Relaxed structures: Fm-3m KF(100) on R-3m RbNdO2(10-14)

2 cells of KF(100) on 1 of RbNdO2(10-14), with [011] along [1-210]; the film is strained by +3.9% and −2.6% in the plane and +0.0% along its normal. The learned potential PET-MAD placed the film on the substrate, for up to three pairs of terminations. DFT then relaxed up to 6 Å on each side of the interface, with the rest of the substrate held and the rest of the film rigid, and the same atoms of each slab alone.

The interface (14 F, 14 K, 7 Nd, 14 O and 7 Rb atoms), relaxed in r2SCAN+rVV10:
56
Lattice="3.6339 0 0 0 7.7528 0 0 0 48" pbc="T T F"
Rb 0.005 5.156 6.52
O 1.815 7.481 6.747
Nd 3.631 1.206 6.87
O 1.816 2.878 7.063
O 0.001 1.465 9.219
Nd 1.814 3.103 9.448
Rb 1.82 6.901 9.502
O 3.634 4.665 9.729
O 1.817 3.244 11.97
Rb 0 0.94 12.206
Nd 0 4.816 12.206
O 1.817 6.388 12.441
O 0 4.948 14.616
Rb 1.817 2.643 14.852
Nd 1.817 6.519 14.852
O 0 0.338 15.088
O 1.817 6.651 17.262
Nd 0 0.47 17.498
Rb 0 4.346 17.498
O 1.817 2.042 17.734
O 0.001 0.6 19.914
Rb 1.819 6.052 20.11
Nd 1.819 2.153 20.163
O 0.002 3.734 20.39
O 1.82 2.313 22.583
Nd 0.003 3.95 22.722
Rb 0.003 0.008 22.791
O 1.82 5.429 22.862
F 0.006 3.839 25.277
K 1.823 1.918 25.39
F 0.006 0.028 25.543
K 1.823 5.85 25.454
K 0.013 3.889 28.046
K 0.013 0.024 28.1
F 1.83 1.98 28.067
F 1.83 5.809 28.096
F 0.015 0.022 30.71
K 1.832 1.961 30.71
F 0.015 3.899 30.71
K 1.832 5.837 30.71
K 0.015 0.022 33.347
F 1.832 1.961 33.347
K 0.015 3.899 33.347
F 1.832 5.837 33.347
F 0.015 0.022 35.984
K 1.832 1.961 35.984
F 0.015 3.899 35.984
K 1.832 5.837 35.984
K 0.025 0.03 38.623
F 1.834 1.964 38.636
K 0.025 3.906 38.623
F 1.834 5.84 38.636
F 0.015 0.02 41.239
F 0.015 3.897 41.239
K 1.832 1.96 41.262
K 1.832 5.837 41.262

The strained slab of Fm-3m KF(100) alone (14 F and 14 K atoms), relaxed in r2SCAN+rVV10:
28
Lattice="3.6339 0 0 0 7.7528 0 0 0 30.24" pbc="T T F"
F 0.035 0.06 7.224
K 1.853 1.998 7.204
F 0.035 3.936 7.224
K 1.853 5.875 7.204
K 0.036 0.06 9.847
F 1.852 1.999 9.838
K 0.036 3.937 9.847
F 1.852 5.875 9.838
F 0.036 0.06 12.483
K 1.853 1.999 12.483
F 0.036 3.937 12.483
K 1.853 5.875 12.483
K 0.036 0.06 15.12
F 1.853 1.999 15.12
K 0.036 3.937 15.12
F 1.853 5.875 15.12
F 0.036 0.06 17.758
K 1.853 1.999 17.758
F 0.036 3.937 17.758
K 1.853 5.875 17.758
K 0.045 0.068 20.397
F 1.855 2.002 20.41
K 0.045 3.944 20.397
F 1.855 5.878 20.41
F 0.036 0.058 23.013
K 1.853 1.998 23.036
F 0.036 3.935 23.013
K 1.853 5.875 23.036
